Relaxed structures from a DFT study of Cd on Si's site in SiGe (F-43m)

They can include metastable forms and reference structures, such as a clean host or a free molecule. Learned potentials proposed many of the starting structures, and made any amorphous part.

A periodic cell (CdGe128Si127, charge -1, net moment 1 μB), relaxed in DD-r2SCAN (7.7% exact exchange):
256
Lattice="-11.077 11.077 11.077 11.077 -11.077 11.077 11.077 11.077 -11.077" pbc="T T T"
Ge 8.309 8.308 -8.307
Si 9.696 6.921 -6.924
Si 6.926 9.692 -6.926
Ge 8.326 11.077 -5.556
Ge 13.843 5.576 -5.5
Ge 11.078 8.309 -5.535
Ge 5.541 13.844 -5.539
Si 15.234 4.159 -4.152
Si 6.925 6.92 -4.156
Si 4.16 9.686 -4.155
Si 9.694 9.693 -4.156
Si 6.949 12.459 -4.18
Si 4.153 15.227 -4.152
Si 12.464 6.949 -4.127
Ge 2.767 2.77 -2.768
Ge 8.308 2.769 -2.771
Ge 5.54 5.535 -2.77
Ge 11.077 5.538 -2.771
Ge 8.311 8.306 -2.77
Ge 5.576 11.08 -2.806
Ge 2.782 13.832 -2.766
Ge 8.306 13.846 -2.768
Ge 5.537 16.612 -2.766
Si 4.142 1.386 -1.373
Si 1.385 4.157 -1.383
Si 6.926 4.152 -1.385
Si 12.462 4.153 -1.388
Si 4.157 6.921 -1.39
Si 9.694 6.92 -1.385
Si 1.418 9.654 -1.419
Si 6.924 9.688 -1.39
Si 4.192 12.428 -1.419
Si 9.689 12.46 -1.383
Si 1.401 15.245 -1.398
Si 6.915 15.224 -1.377
Si 4.153 17.998 -1.38
Si 1.382 20.769 -1.384
Ge 2.823 11.023 -0.116
Ge 2.764 -0.001 0.006
Ge 8.309 0.002 -0.001
Ge 13.845 0.001 -0.003
Ge 19.383 0 -0.001
Ge 0.003 2.772 0.004
Ge 5.537 2.771 0.002
Ge 11.08 2.766 -0.003
Ge 16.614 2.768 -0.002
Ge 2.769 5.544 0
Ge 8.316 5.53 0.001
Ge 13.844 5.537 -0.001
Ge 0.003 8.323 0.004
Ge 5.552 8.293 0.003
Ge 11.075 8.309 0.002
Ge 8.302 11.077 0
Ge 5.522 13.843 0.004
Ge 2.782 16.612 0.015
Ge 0.002 19.383 0.002
Si 4.153 9.692 1.344
Si 4.153 -1.386 1.386
Si 9.703 -1.374 1.384
Si 15.226 -1.38 1.385
Si 1.385 1.386 1.386
Si 6.922 1.385 1.384
Si 12.462 1.384 1.384
Si 17.999 1.385 1.384
Si 9.698 4.148 1.384
Si 15.219 4.143 1.384
Si -1.384 4.157 1.386
Si 4.153 4.158 1.385
Si 1.383 6.93 1.384
Si 6.934 6.911 1.381
Si 12.46 6.923 1.385
Si -1.42 9.654 1.419
Si 9.688 9.692 1.385
Cd 1.409 12.436 1.41
Si 6.916 12.463 1.384
Si -1.399 15.245 1.402
Si 4.192 15.265 1.419
Si 1.386 17.998 1.387
Si -1.385 20.769 1.383
Ge 2.772 -2.772 2.773
Ge 8.326 -2.751 2.769
Ge 13.845 -2.77 2.769
Ge 0.005 -0.001 2.765
Ge 5.538 0 2.769
Ge 11.082 0.005 2.771
Ge 16.615 0 2.769
Ge -2.768 2.77 2.767
Ge 2.768 2.773 2.768
Ge 8.306 2.771 2.77
Ge 13.841 2.764 2.771
Ge 0 5.544 2.77
Ge 5.535 5.546 2.77
Ge 11.075 5.539 2.77
Ge 16.597 5.52 2.769
Ge 2.756 8.336 2.757
Ge 8.3 8.311 2.77
Ge -0.116 11.023 2.824
Ge 5.509 11.09 2.757
Ge 11.073 11.078 2.768
Ge -2.767 13.832 2.783
Ge 8.302 13.846 2.77
Ge 2.823 13.962 2.824
Ge 0.014 16.612 2.783
Si -1.374 1.386 4.143
Si 4.149 1.384 4.15
Si 4.141 6.94 4.142
Si 6.906 9.704 4.142
Si 4.16 -4.152 4.161
Si 9.694 -4.152 4.154
Si 1.385 -1.386 4.154
Si 6.926 -1.382 4.154
Si 12.462 -1.384 4.156
Si 9.692 1.386 4.155
Si 15.23 1.383 4.156
Si 1.384 4.158 4.154
Si 6.919 4.157 4.153
Si 12.459 4.154 4.155
Si 17.997 4.151 4.154
Si -1.39 6.921 4.158
Si 9.689 6.926 4.153
Si 15.228 6.92 4.154
Si -4.156 9.686 4.161
Si 1.343 9.692 4.154
Si -1.42 12.428 4.193
Si 4.153 12.503 4.154
Si 9.688 12.462 4.154
Si -4.153 15.227 4.153
Si 1.418 15.265 4.193
Ge 8.311 -5.537 5.541
Ge 5.541 -2.765 5.541
Ge 11.078 -2.772 5.538
Ge 16.618 -2.772 5.534
Ge 2.768 0 5.539
Ge 8.309 -0.001 5.539
Ge 13.849 -0.004 5.541
Ge 0.001 2.771 5.538
Ge 5.531 2.771 5.532
Ge 11.079 2.767 5.54
Ge -2.771 5.535 5.541
Ge 2.769 5.546 5.535
Ge 8.307 5.539 5.54
Ge 13.846 5.537 5.539
Ge -5.544 8.305 5.541
Ge 5.532 8.314 5.533
Ge 11.075 8.315 5.532
Ge 2.756 11.09 5.51
Ge 8.3 11.077 5.535
Ge -5.54 13.844 5.542
Ge 0.003 13.843 5.523
Ge -2.767 16.612 5.538
Ge 0.002 8.293 5.553
Ge -2.807 11.08 5.577
Ge 5.552 13.843 5.553
Si 9.694 -6.922 6.927
Si 6.925 -4.152 6.926
Si 12.464 -4.181 6.897
Si 4.153 -1.382 6.927
Si 9.696 -1.384 6.925
Si 1.384 1.385 6.923
Si 6.911 1.382 6.912
Si 12.463 1.382 6.926
Si -1.386 4.151 6.927
Si 4.152 4.157 6.92
Si 9.694 4.151 6.926
Si -4.156 6.92 6.926
Si 1.38 6.911 6.935
Si 6.919 6.927 6.92
Si 12.464 6.935 6.912
Si -6.926 9.692 6.927
Si -1.39 9.688 6.925
Si 4.141 9.704 6.906
Si 9.689 9.694 6.92
Si 1.383 12.463 6.917
Si 6.934 12.466 6.935
Si -1.378 15.224 6.916
Si -4.18 12.459 6.95
Ge 8.316 -8.308 8.317
Ge 5.54 -5.537 8.312
Ge 11.077 -5.537 8.309
Ge 2.768 -2.751 8.327
Ge 8.31 -2.768 8.311
Ge 13.843 -2.808 8.271
Ge -0.001 0.002 8.309
Ge 5.538 -0.001 8.31
Ge 11.091 -0.013 8.311
Ge 2.769 2.771 8.307
Ge 8.293 2.763 8.294
Ge 0 5.53 8.317
Ge 5.539 5.539 8.307
Ge 11.082 5.553 8.294
Ge -8.308 8.308 8.31
Ge -2.771 8.306 8.312
Ge 2.769 8.311 8.301
Ge 8.307 8.307 8.308
Ge -5.557 11.077 8.327
Ge -0.001 11.077 8.303
Ge 5.535 11.077 8.301
Ge 2.769 13.846 8.303
Si 9.698 -9.692 9.699
Si 6.926 -6.922 9.695
Si 4.153 -4.152 9.695
Si 9.699 -4.147 9.7
Si 1.383 -1.374 9.704
Si 6.924 -1.384 9.697
Si 4.154 1.386 9.693
Si 9.678 1.367 9.679
Si 1.383 4.148 9.699
Si 6.925 4.151 9.695
Si -1.386 6.92 9.695
Si 4.152 6.926 9.689
Si 9.694 6.92 9.695
Si -4.157 9.693 9.695
Si 1.384 9.692 9.689
Si 6.919 9.694 9.689
Si -1.384 12.46 9.689
Si 4.153 12.462 9.689
Ge 10.967 2.878 10.968
Ge 8.308 -5.537 11.078
Ge 5.537 -2.772 11.079
Ge 2.77 0.005 11.083
Ge 8.31 -0.013 11.092
Ge -0.003 2.766 11.081
Ge 5.539 2.767 11.079
Ge -2.771 5.538 11.078
Ge 2.769 5.539 11.076
Ge 8.293 5.553 11.083
Ge -5.536 8.309 11.079
Ge 0.001 8.309 11.075
Ge 5.531 8.315 11.075
Si 6.897 -4.181 12.465
Si 4.155 -1.384 12.463
Si 1.383 1.384 12.463
Si 6.925 1.382 12.464
Si -1.388 4.153 12.463
Si 4.154 4.154 12.46
Si -4.128 6.949 12.465
Si 1.384 6.923 12.461
Si 6.911 6.935 12.465
Ge 2.768 -2.77 13.846
Ge 8.27 -2.808 13.844
Ge 2.77 2.764 13.842
Ge -0.001 5.537 13.844
Ge 5.538 5.537 13.847
Ge -5.501 5.575 13.844
Ge 5.54 -0.004 13.85
Si 1.384 -1.38 15.227
Si 4.155 1.383 15.231
Si 1.383 4.143 15.22
Si -4.153 4.159 15.235
Si 4.153 6.92 15.228
Ge 2.768 0 16.616
Ge -0.002 2.768 16.615
Ge 2.768 5.52 16.598
Si 1.383 1.385 18
Si 4.153 4.151 17.998
Ge -0.002 0 19.384

A periodic cell (CdGe128Si127, charge -2), relaxed in DD-r2SCAN (7.7% exact exchange):
256
Lattice="-11.077 11.077 11.077 11.077 -11.077 11.077 11.077 11.077 -11.077" pbc="T T T"
Si 6.927 9.69 -6.926
Si 12.463 9.688 -6.924
Ge 8.323 11.078 -5.554
Ge 13.837 5.566 -5.511
Ge 5.539 8.306 -5.54
Ge 11.077 8.303 -5.539
Ge 5.537 13.846 -5.534
Si 15.235 4.159 -4.155
Si 6.927 6.919 -4.158
Si 4.158 9.688 -4.152
Si 9.695 9.69 -4.158
Si 6.944 12.457 -4.175
Si 12.466 6.945 -4.132
Si 4.143 15.221 -4.141
Ge 2.768 2.771 -2.768
Ge 5.539 5.536 -2.77
Ge 11.077 5.537 -2.773
Ge 8.309 8.306 -2.77
Ge 5.565 11.086 -2.796
Ge 8.303 13.846 -2.768
Ge 5.533 16.611 -2.764
Ge 2.768 19.38 -2.768
Ge 2.763 13.84 -2.745
Si 4.143 1.385 -1.374
Si 1.386 4.158 -1.383
Si 6.927 4.151 -1.387
Si 12.463 4.153 -1.389
Si 4.158 6.925 -1.389
Si 9.695 6.919 -1.387
Si 1.423 9.674 -1.403
Si 6.921 9.688 -1.389
Si 4.172 12.422 -1.403
Si 9.687 12.46 -1.383
Si 6.91 15.221 -1.374
Si 4.143 17.988 -1.374
Si 1.382 20.765 -1.383
Ge 2.835 11.011 -0.066
Ge 2.764 -0.003 0.005
Ge 8.308 0.001 -0.001
Ge 13.841 0.005 -0.003
Ge 19.385 -0.002 0.001
Ge 0.004 2.772 0.005
Ge 5.537 2.771 0.001
Ge 11.081 2.764 -0.003
Ge 16.614 2.769 -0.001
Ge 2.769 5.546 0
Ge 8.323 5.523 0.001
Ge 13.845 5.538 -0.001
Ge 0.005 8.331 0.006
Ge 5.565 8.28 0.009
Ge 11.075 8.308 0.001
Ge 8.3 11.077 0
Ge 5.514 13.84 0.006
Ge 2.763 16.592 0.006
Ge -0.001 19.377 0
Si 4.172 9.674 1.346
Si 9.702 -1.374 1.385
Si 15.22 -1.374 1.385
Si 1.384 1.385 1.385
Si 6.923 1.385 1.385
Si 12.461 1.385 1.385
Si 18 1.385 1.385
Si 9.702 4.144 1.385
Si 15.22 4.144 1.385
Si -1.384 4.158 1.387
Si 4.152 4.158 1.383
Si 1.384 6.934 1.385
Si 6.944 6.901 1.38
Si 12.461 6.923 1.385
Si -1.403 9.674 1.424
Si 9.687 9.693 1.383
Cd 1.384 12.462 1.385
Si 6.911 12.462 1.385
Si 4.172 15.249 1.424
Si 1.384 17.989 1.385
Si -1.384 20.765 1.383
Ge 8.323 -2.753 2.769
Ge 13.845 -2.769 2.771
Ge 0.004 -0.003 2.765
Ge 5.537 -0.001 2.769
Ge 11.081 0.005 2.773
Ge 16.614 0.001 2.771
Ge -2.769 2.771 2.769
Ge 2.764 2.772 2.765
Ge 8.308 2.769 2.771
Ge 13.841 2.764 2.773
Ge -0.001 5.546 2.77
Ge 5.537 5.543 2.769
Ge 11.077 5.538 2.771
Ge 16.599 5.523 2.769
Ge 2.763 8.331 2.764
Ge 8.303 8.309 2.769
Ge -0.067 11.011 2.836
Ge 5.514 11.083 2.764
Ge -2.746 13.84 2.764
Ge 8.3 13.847 2.77
Ge 2.835 13.913 2.836
Ge 0.005 16.592 2.764
Ge -2.768 19.38 2.769
Ge 2.769 19.377 2.77
Si -1.375 1.385 4.144
Si 4.143 1.385 4.144
Si 4.143 6.936 4.144
Si 6.91 9.703 4.144
Si -4.142 15.221 4.144
Si -1.375 17.988 4.144
Si 4.158 -4.156 4.159
Si 9.695 -4.149 4.157
Si 6.927 -1.382 4.157
Si 12.463 -1.384 4.159
Si 9.693 1.387 4.159
Si 15.229 1.383 4.159
Si 1.382 4.158 4.153
Si 6.918 4.156 4.151
Si 12.459 4.153 4.159
Si 17.995 4.151 4.157
Si -1.39 6.925 4.159
Si 9.689 6.928 4.151
Si 15.227 6.919 4.157
Si -4.153 9.688 4.159
Si 1.345 9.674 4.172
Si -1.403 12.422 4.173
Si 4.172 12.501 4.172
Si 9.687 12.464 4.153
Si 1.423 15.249 4.173
Ge 8.309 -5.537 5.54
Ge 5.539 -2.767 5.54
Ge 11.077 -2.768 5.543
Ge 2.768 -0.001 5.538
Ge 8.309 0 5.543
Ge 13.846 0 5.546
Ge 0 2.771 5.538
Ge 5.522 2.769 5.523
Ge 11.076 2.769 5.546
Ge -2.771 5.536 5.54
Ge 2.768 5.543 5.538
Ge 8.306 5.54 5.537
Ge 13.845 5.537 5.543
Ge -5.541 8.306 5.54
Ge 5.533 8.313 5.534
Ge 11.077 8.324 5.523
Ge 2.763 11.083 5.515
Ge 8.303 11.077 5.538
Ge -5.535 13.846 5.538
Ge 0.005 13.84 5.515
Ge -2.765 16.611 5.534
Ge 0.008 8.28 5.566
Ge -2.797 11.086 5.566
Ge 5.565 13.838 5.566
Si 9.695 -6.921 6.928
Si 12.466 -4.176 6.902
Si 6.927 -4.149 6.928
Si 4.156 -1.382 6.928
Si 9.702 -1.374 6.936
Si 1.384 1.385 6.924
Si 6.901 1.39 6.902
Si 12.461 1.385 6.935
Si -1.388 4.151 6.928
Si 4.15 4.156 6.919
Si 9.687 4.159 6.925
Si -4.159 6.919 6.928
Si 1.379 6.901 6.945
Si 6.918 6.928 6.919
Si 12.456 6.945 6.902
Si -6.927 9.69 6.928
Si -1.39 9.688 6.922
Si 4.143 9.703 6.911
Si 9.689 9.695 6.919
Si -4.176 12.457 6.945
Si 1.384 12.462 6.912
Si 6.944 12.467 6.945
Si -1.375 15.221 6.911
Ge 8.323 -8.308 8.324
Ge 5.539 -5.537 8.31
Ge 11.077 -5.534 8.309
Ge 2.768 -2.753 8.324
Ge 8.312 -2.764 8.313
Ge 13.837 -2.797 8.281
Ge -0.002 0.001 8.309
Ge 5.542 0 8.309
Ge 11.082 0.006 8.332
Ge 2.77 2.769 8.309
Ge 8.28 2.761 8.281
Ge 0 5.523 8.324
Ge 5.536 5.54 8.307
Ge 11.085 5.566 8.281
Ge -2.771 8.306 8.31
Ge 2.768 8.309 8.304
Ge 8.306 8.31 8.307
Ge -5.555 11.078 8.324
Ge -0.001 11.077 8.301
Ge 5.537 11.077 8.304
Ge -2.768 13.846 8.304
Ge 2.769 13.846 8.301
Si 9.702 -9.692 9.703
Si 6.927 -6.921 9.696
Si 4.156 -4.149 9.696
Si 9.702 -4.141 9.703
Si 1.384 -1.374 9.703
Si 6.935 -1.374 9.703
Si 4.158 1.387 9.694
Si 9.674 1.424 9.674
Si 1.384 4.144 9.703
Si 6.924 4.159 9.688
Si 12.422 4.172 9.674
Si -1.388 6.919 9.696
Si 4.15 6.928 9.69
Si 9.687 6.921 9.688
Si -4.159 9.69 9.696
Si 1.382 9.693 9.688
Si 6.918 9.695 9.69
Si -1.384 12.46 9.688
Si 4.152 12.464 9.688
Ge 11.01 2.836 11.011
Ge 8.309 -5.534 11.078
Ge 5.542 -2.768 11.078
Ge 2.772 0.005 11.082
Ge 8.331 0.006 11.083
Ge -0.004 2.764 11.082
Ge 5.546 2.769 11.077
Ge -2.774 5.537 11.078
Ge 2.77 5.538 11.078
Ge 8.28 5.566 11.086
Ge -5.54 8.303 11.078
Ge 0 8.308 11.076
Ge 5.522 8.324 11.078
Si 9.674 4.172 12.423
Si 6.901 -4.176 12.467
Si 4.158 -1.384 12.464
Si 1.384 1.385 12.462
Si 6.934 1.385 12.462
Si -1.39 4.153 12.464
Si 4.158 4.153 12.46
Si -4.133 6.945 12.467
Si 1.384 6.923 12.462
Si 6.901 6.945 12.457
Si -6.925 9.688 12.464
Ge 2.77 -2.769 13.846
Ge 8.28 -2.797 13.838
Ge -0.004 0.005 13.842
Ge 5.546 0 13.847
Ge 2.772 2.764 13.842
Ge -0.002 5.538 13.846
Ge 5.542 5.537 13.846
Ge -5.512 5.566 13.838
Si 1.384 -1.374 15.221
Si 4.158 1.383 15.23
Si 1.384 4.144 15.221
Si -4.156 4.159 15.236
Si 4.156 6.919 15.228
Ge 2.77 0.001 16.615
Ge -0.002 2.769 16.615
Ge 2.768 5.523 16.6
Si 1.384 1.385 18.001
Si 4.156 4.151 17.996
Ge 0 -0.002 19.386

A periodic cell (CdGe128Si127, charge -1, net moment 1 μB), relaxed in r2SCAN:
256
Lattice="-11.0935 11.0935 11.0935 11.0935 -11.0935 11.0935 11.0935 11.0935 -11.0935" pbc="T T T"
Ge 8.321 8.32 -8.319
Si 6.936 9.707 -6.935
Ge 8.338 11.094 -5.564
Ge 13.863 5.583 -5.508
Ge 11.094 8.321 -5.543
Ge 5.549 13.865 -5.547
Si 15.257 4.165 -4.158
Si 6.935 6.93 -4.162
Si 4.165 9.7 -4.161
Si 9.708 9.707 -4.162
Si 6.959 12.477 -4.186
Si 4.158 15.249 -4.157
Si 12.482 6.959 -4.133
Ge 2.77 2.774 -2.771
Ge 8.319 2.773 -2.775
Ge 5.547 5.543 -2.774
Ge 11.093 5.546 -2.775
Ge 8.323 8.318 -2.774
Ge 5.584 11.097 -2.81
Ge 2.784 13.853 -2.769
Ge 8.317 13.867 -2.772
Ge 5.544 16.637 -2.77
Si 4.148 1.388 -1.375
Si 1.387 4.163 -1.385
Si 6.936 4.158 -1.387
Si 12.48 4.159 -1.389
Si 4.163 6.932 -1.391
Si 9.708 6.93 -1.387
Si 1.42 9.67 -1.42
Si 6.934 9.703 -1.391
Si 4.197 12.446 -1.42
Si 9.702 12.479 -1.385
Si 6.925 15.246 -1.379
Si 1.399 15.266 -1.399
Si 4.158 18.024 -1.382
Ge 2.827 11.04 -0.113
Ge 2.767 -0.001 0.006
Ge 8.32 0.002 0
Ge 13.864 0.001 -0.003
Ge 19.412 0 -0.001
Ge 0.002 2.776 0.004
Ge 5.545 2.775 0.002
Ge 11.096 2.77 -0.002
Ge 16.638 2.772 -0.001
Ge 8.328 5.538 0.001
Ge 13.864 5.545 0
Ge 2.773 5.552 0
Ge 0.003 8.336 0.004
Ge 5.56 8.306 0.003
Ge 11.091 8.321 0.002
Ge 8.314 11.093 0.001
Ge 5.529 13.863 0.005
Ge 2.784 16.636 0.015
Ge 0.001 19.412 0.003
Si 4.16 9.706 1.347
Si 4.159 -1.389 1.389
Si 9.717 -1.376 1.386
Si 15.248 -1.382 1.388
Si 20.799 -1.388 1.385
Si 1.387 1.388 1.388
Si 6.932 1.387 1.387
Si 12.48 1.386 1.386
Si 18.026 1.387 1.387
Si 15.241 4.149 1.386
Si -1.387 4.163 1.388
Si 4.159 4.164 1.387
Si 9.712 4.154 1.386
Si 1.384 6.94 1.386
Si 6.944 6.921 1.383
Si 12.478 6.934 1.387
Si -1.421 9.67 1.421
Si 9.702 9.707 1.387
Cd 1.408 12.459 1.409
Si 6.925 12.482 1.386
Si -1.401 15.266 1.4
Si 4.196 15.287 1.422
Si 1.388 18.024 1.389
Ge 2.776 -2.776 2.777
Ge 8.338 -2.755 2.773
Ge 13.865 -2.774 2.774
Ge 0.004 -0.001 2.769
Ge 5.546 0 2.773
Ge 11.098 0.005 2.775
Ge 16.639 0.001 2.774
Ge -2.773 2.774 2.772
Ge 2.771 2.777 2.772
Ge 8.318 2.774 2.774
Ge 13.861 2.768 2.775
Ge 11.091 5.547 2.774
Ge 16.621 5.528 2.773
Ge -0.001 5.552 2.774
Ge 5.542 5.554 2.774
Ge 2.76 8.348 2.761
Ge 8.312 8.323 2.774
Ge -0.115 11.04 2.828
Ge 5.518 11.106 2.762
Ge 11.089 11.095 2.773
Ge -2.771 13.853 2.786
Ge 8.314 13.867 2.774
Ge 2.827 13.979 2.829
Ge 0.013 16.636 2.786
Si -1.377 1.388 4.149
Si 4.147 6.95 4.149
Si 6.916 9.719 4.149
Si 4.165 -4.159 4.167
Si 9.708 -4.158 4.16
Si 1.387 -1.389 4.16
Si 6.936 -1.384 4.161
Si 12.48 -1.386 4.162
Si 4.154 1.386 4.156
Si 9.706 1.388 4.161
Si 15.252 1.385 4.162
Si 1.385 4.164 4.16
Si 6.929 4.163 4.159
Si 12.477 4.16 4.161
Si 18.023 4.158 4.16
Si -1.393 6.932 4.164
Si 9.703 6.937 4.159
Si 15.25 6.93 4.161
Si -4.162 9.7 4.167
Si 1.345 9.707 4.161
Si -1.421 12.446 4.198
Si 4.161 12.521 4.162
Si 9.702 12.481 4.161
Si -4.159 15.249 4.16
Si 1.42 15.287 4.198
Si -1.383 18.024 4.159
Ge 8.323 -5.545 5.549
Ge 5.548 -2.769 5.55
Ge 11.094 -2.776 5.547
Ge 16.642 -2.776 5.543
Ge 2.772 0 5.548
Ge 8.321 -0.001 5.547
Ge 13.869 -0.003 5.55
Ge 0 2.775 5.546
Ge 5.538 2.775 5.539
Ge 11.094 2.771 5.549
Ge -2.776 5.543 5.549
Ge 8.318 5.548 5.548
Ge 13.866 5.545 5.547
Ge 2.772 5.554 5.544
Ge 5.539 8.327 5.541
Ge 11.09 8.328 5.54
Ge 2.76 11.106 5.519
Ge 8.312 11.093 5.544
Ge 0.003 13.863 5.531
Ge -2.771 16.637 5.546
Ge 0.002 8.306 5.562
Ge -2.811 11.097 5.585
Ge -5.549 13.865 5.55
Ge 5.561 13.864 5.563
Si 9.708 -6.932 6.937
Si 6.935 -4.158 6.937
Si 12.482 -4.187 6.908
Si 4.159 -1.384 6.937
Si 9.71 -1.386 6.936
Si 1.385 1.387 6.934
Si 6.92 1.384 6.921
Si 12.481 1.384 6.937
Si -1.389 4.158 6.937
Si 4.157 4.163 6.931
Si 9.708 4.158 6.937
Si -4.163 6.93 6.937
Si 1.382 6.921 6.946
Si 6.929 6.937 6.931
Si 12.482 6.945 6.922
Si -6.937 9.706 6.937
Si -1.393 9.703 6.936
Si 4.147 9.719 6.918
Si 9.703 9.708 6.931
Si 1.384 12.482 6.927
Si 6.945 12.484 6.947
Si -1.38 15.246 6.926
Si -4.187 12.477 6.961
Ge 8.328 -8.32 8.33
Ge 5.548 -5.545 8.324
Ge 11.093 -5.545 8.321
Ge 2.772 -2.755 8.339
Ge 8.322 -2.772 8.324
Ge 13.862 -2.811 8.284
Ge -0.002 0.002 8.322
Ge 5.546 -0.001 8.322
Ge 11.106 -0.012 8.325
Ge 2.772 2.774 8.32
Ge 8.303 2.768 8.305
Ge -0.001 5.538 8.329
Ge 5.546 5.548 8.32
Ge 11.098 5.561 8.306
Ge -8.321 8.32 8.323
Ge -2.776 8.318 8.324
Ge 2.772 8.323 8.313
Ge 8.318 8.319 8.32
Ge -5.566 11.094 8.339
Ge -0.001 11.093 8.316
Ge 5.542 11.094 8.313
Ge 11.091 11.093 8.32
Ge 2.773 13.867 8.316
Si 9.712 -9.706 9.714
Si 6.936 -6.932 9.71
Si 4.158 -4.158 9.71
Si 9.713 -4.152 9.715
Si 1.384 -1.376 9.719
Si 6.934 -1.386 9.711
Si 4.16 1.388 9.707
Si 9.691 1.373 9.693
Si 1.385 4.154 9.713
Si 6.935 4.158 9.71
Si -1.389 6.93 9.71
Si 4.157 6.937 9.704
Si 9.708 6.931 9.71
Si -4.164 9.707 9.71
Si 1.385 9.707 9.704
Si 6.929 9.708 9.704
Si 12.477 9.706 9.707
Si -1.387 12.479 9.704
Si 4.159 12.481 9.704
Ge 10.988 2.876 10.99
Ge 8.32 -5.545 11.094
Ge 5.545 -2.776 11.096
Ge 2.773 0.005 11.1
Ge 8.323 -0.012 11.108
Ge -0.004 2.77 11.097
Ge 5.547 2.771 11.096
Ge -2.776 5.546 11.094
Ge 2.772 5.547 11.093
Ge 8.304 5.562 11.1
Ge -5.545 8.32 11.096
Ge 0 8.321 11.092
Ge 5.538 8.328 11.092
Si 6.906 -4.187 12.484
Si 4.161 -1.386 12.482
Si 1.385 1.386 12.482
Si 6.935 1.384 12.483
Si -1.391 4.159 12.482
Si 4.16 4.16 12.479
Si 1.385 6.933 12.48
Si 6.92 6.945 12.484
Si -4.134 6.959 12.484
Ge 2.772 -2.774 13.867
Ge 8.282 -2.811 13.864
Ge 5.548 -0.004 13.871
Ge 2.773 2.768 13.862
Ge -0.002 5.545 13.865
Ge 5.546 5.545 13.868
Ge -5.51 5.583 13.864
Si 1.386 -1.382 15.249
Si 1.384 4.149 15.243
Si 4.161 1.385 15.254
Si -4.159 4.165 15.258
Si 4.159 6.93 15.251
Ge 5.541 -2.776 16.643
Ge 2.772 0 16.641
Ge -0.003 2.772 16.64
Ge 2.772 5.528 16.623
Si 1.385 1.387 18.027
Si 4.158 4.158 18.025
